Relaxed structures: Fd-3m Ge(110) on P21/c Ba3As14(010)

3 cells of Ge(110) on 1 of Ba3As14(010), with [1-1-2] along [100]; the film is strained by +2.7% and −0.8% in the plane and −0.3% along its normal. The learned potential PET-MAD placed the film on the substrate, for up to three pairs of terminations. DFT then relaxed up to 6 Å on each side of the interface, with the rest of the substrate held and the rest of the film rigid, and the same atoms of each slab alone.

The interface (As56Ba12Ge66H6), relaxed in r2SCAN+rVV10:
140
Lattice="6.8782 0 0 -0.0321 10.0673 0 0 0 64" pbc="T T F"
As 1.077 8.619 6.793
As 2.746 7.128 7.74
As 1.454 5.113 8.172
As 6.264 8.39 8.416
Ba 1.793 0.874 8.949
As 6.52 6.113 9.337
As 2.905 8.13 9.986
As 0.6 8.009 10.639
As 6.079 1.896 10.688
Ba 3.466 5.042 10.814
As 3.862 1.777 11.53
As 0.4 3.762 11.814
As 0.667 1.395 12.666
Ba 4.742 8.783 12.848
As 5.676 4.774 13.266
As 4.279 2.815 13.703
As 2.549 6.353 13.747
As 6.004 1.319 14.517
As 0.823 7.849 14.562
As 2.221 9.808 14.999
Ba 1.319 3.749 15.417
As 4.092 6.428 15.599
As 3.797 8.79 16.474
As 0.427 6.801 16.735
As 4.18 3.163 17.503
Ba 0 0 17.553
As 2.666 6.904 17.602
As 6.419 3.266 18.37
As 3.049 1.278 18.631
As 2.754 3.639 19.507
Ba 5.527 6.318 19.689
As 4.625 0.26 20.106
As 6.023 2.218 20.543
As 0.842 8.748 20.588
As 4.297 3.714 21.358
As 2.567 7.252 21.402
As 1.17 5.293 21.84
Ba 2.104 1.285 22.257
As 6.177 8.673 22.439
As 6.472 6.311 23.315
As 2.964 8.3 23.576
As 6.121 1.871 24.344
Ba 3.423 5.034 24.393
As 0.725 8.197 24.443
As 3.882 1.768 25.21
As 0.374 3.756 25.472
As 0.669 1.394 26.347
Ba 4.742 8.783 26.529
As 5.676 4.774 26.947
As 4.279 2.815 27.384
As 2.549 6.353 27.429
As 6.004 1.319 28.198
As 0.823 7.849 28.243
As 2.221 9.808 28.68
Ba 1.29 3.777 29.083
As 4.09 6.406 29.274
As 3.775 8.756 30.166
As 0.441 6.806 30.413
As 3.817 2.464 31.014
Ba 6.818 10.016 31.18
As 2.681 6.853 31.283
As 6.036 3.162 31.728
As 2.791 0.971 32.758
As 2.342 3.369 32.801
Ba 0.018 5.96 33.648
As 4.819 0.328 33.952
As 5.692 2.633 34.064
As 3.96 4.322 34.29
Ge 0.618 0.265 35.789
Ge 4.835 7.232 35.847
Ge 2.359 6.766 35.867
Ge 0.402 2.77 36.152
Ge 2.444 4.26 36.237
Ge 5.06 9.668 36.299
Ge 3.694 0.601 38.048
Ge 5.973 3.972 37.963
Ge 5.924 6.486 37.956
Ge 1.374 7.287 38.049
Ge 3.68 3.086 38.061
Ge 1.389 9.748 38.051
Ge 0.272 0.59 40.008
Ge 0.236 3.078 39.989
Ge 2.531 3.958 40.037
Ge 2.522 6.439 40.022
Ge 4.821 7.274 40.005
Ge 4.827 9.783 40.023
Ge 3.698 0.585 42.004
Ge 3.686 3.076 42.005
Ge 5.98 3.941 42.004
Ge 5.968 6.432 42.005
Ge 1.384 7.297 42.004
Ge 1.372 9.788 42.005
Ge 0.259 0.585 43.998
Ge 0.247 3.076 43.998
Ge 2.541 3.941 43.998
Ge 2.529 6.432 43.998
Ge 4.823 7.297 43.998
Ge 4.811 9.788 43.998
Ge 3.698 0.585 45.991
Ge 3.686 3.076 45.992
Ge 5.98 3.941 45.991
Ge 5.968 6.432 45.992
Ge 1.384 7.297 45.991
Ge 1.372 9.788 45.992
Ge 0.259 0.585 47.985
Ge 0.247 3.076 47.985
Ge 2.541 3.941 47.985
Ge 2.529 6.432 47.985
Ge 4.823 7.297 47.985
Ge 4.811 9.788 47.985
Ge 3.698 0.585 49.978
Ge 3.686 3.076 49.979
Ge 5.98 3.941 49.978
Ge 5.968 6.432 49.979
Ge 1.384 7.297 49.978
Ge 1.372 9.788 49.979
Ge 0.26 0.584 51.971
Ge 0.245 3.078 51.972
Ge 2.542 3.94 51.971
Ge 2.527 6.433 51.972
Ge 4.824 7.296 51.971
Ge 4.809 9.789 51.972
Ge 3.695 0.587 53.966
Ge 3.688 3.075 53.965
Ge 5.977 3.942 53.966
Ge 5.97 6.43 53.965
Ge 1.381 7.298 53.966
Ge 1.373 9.786 53.965
Ge 0.241 0.599 55.925
Ge 0.26 3.054 55.923
Ge 2.523 3.955 55.925
Ge 2.542 6.41 55.923
Ge 4.805 7.311 55.925
Ge 4.824 9.765 55.923
H 0.986 0.106 57.181
H 4.109 0.191 57.176
H 3.268 3.462 57.181
H 6.391 3.547 57.176
H 5.55 6.818 57.181
H 1.795 6.902 57.176

The strained slab of Fd-3m Ge(110) alone (Ge66H6), relaxed in r2SCAN+rVV10:
72
Lattice="6.8782 0 0 -0.0321 10.0673 0 0 0 34.56" pbc="T T F"
Ge 0.031 3.127 6.605
Ge 2.313 6.483 6.605
Ge 4.596 9.839 6.605
Ge 6.758 0.747 7.347
Ge 2.162 4.103 7.347
Ge 4.444 7.459 7.347
Ge 3.744 0.576 8.833
Ge 6.026 3.932 8.833
Ge 1.43 7.287 8.833
Ge 3.728 3.052 8.869
Ge 6.01 6.407 8.869
Ge 1.414 9.763 8.869
Ge 0.246 3.076 10.85
Ge 2.528 6.432 10.85
Ge 4.811 9.788 10.85
Ge 0.264 0.584 10.862
Ge 2.546 3.94 10.862
Ge 4.828 7.296 10.862
Ge 3.707 0.577 12.854
Ge 3.695 3.068 12.854
Ge 5.989 3.932 12.854
Ge 5.977 6.424 12.854
Ge 1.393 7.288 12.854
Ge 1.381 9.779 12.854
Ge 0.268 0.577 14.847
Ge 0.256 3.068 14.848
Ge 2.55 3.932 14.847
Ge 2.538 6.424 14.848
Ge 4.832 7.288 14.847
Ge 4.82 9.779 14.848
Ge 3.707 0.577 16.841
Ge 3.695 3.068 16.841
Ge 5.989 3.932 16.841
Ge 5.977 6.424 16.841
Ge 1.393 7.288 16.841
Ge 1.381 9.779 16.841
Ge 0.268 0.577 18.834
Ge 0.256 3.068 18.835
Ge 2.55 3.932 18.834
Ge 2.538 6.424 18.835
Ge 4.832 7.288 18.834
Ge 4.82 9.779 18.835
Ge 3.707 0.577 20.828
Ge 3.695 3.068 20.828
Ge 5.989 3.932 20.828
Ge 5.977 6.424 20.828
Ge 1.393 7.288 20.828
Ge 1.381 9.779 20.828
Ge 0.269 0.576 22.821
Ge 0.254 3.069 22.822
Ge 2.551 3.931 22.821
Ge 2.536 6.425 22.822
Ge 4.833 7.287 22.821
Ge 4.818 9.78 22.822
Ge 3.704 0.578 24.816
Ge 3.697 3.066 24.815
Ge 5.986 3.934 24.816
Ge 5.979 6.422 24.815
Ge 1.39 7.289 24.816
Ge 1.382 9.778 24.815
Ge 0.25 0.591 26.774
Ge 0.269 3.045 26.772
Ge 2.532 3.947 26.774
Ge 2.551 6.401 26.772
Ge 4.814 7.302 26.774
Ge 4.833 9.757 26.772
H 0.994 0.098 28.03
H 4.118 0.182 28.026
H 3.276 3.453 28.03
H 6.4 3.538 28.026
H 5.559 6.809 28.03
H 1.804 6.894 28.026
